Relaxed crystal structures

AgAl(SO4)2 (C2/m), relaxed in r2SCAN:
{"group": "C2/m", "cell": {"a": 7.916, "b": 5.048, "c": 7.25, "beta": 88.92}, "sites": [["Ag", "2a", 0, 0, 0], ["Al", "2c", 0, 0, 0.5], ["S", "4i", 0.3564, 0, 0.29], ["O", "4i", 0.2275, 0, 0.4393], ["O", "4i", 0.2888, 0, 0.1065], ["O", "8j", 0.0347, 0.2613, 0.6851]]}

Ag2TeO6 (C2/m), relaxed in r2SCAN:
{"group": "C2/m", "cell": {"a": 5.668, "b": 8.63, "c": 4.532, "beta": 100.04}, "sites": [["Te", "2a", 0, 0, 0], ["Ag", "4h", 0, 0.3189, 0.5], ["O", "4i", 0.326, 0, 0.2469], ["O", "8j", -0.1439, 0.1534, 0.2228]]}
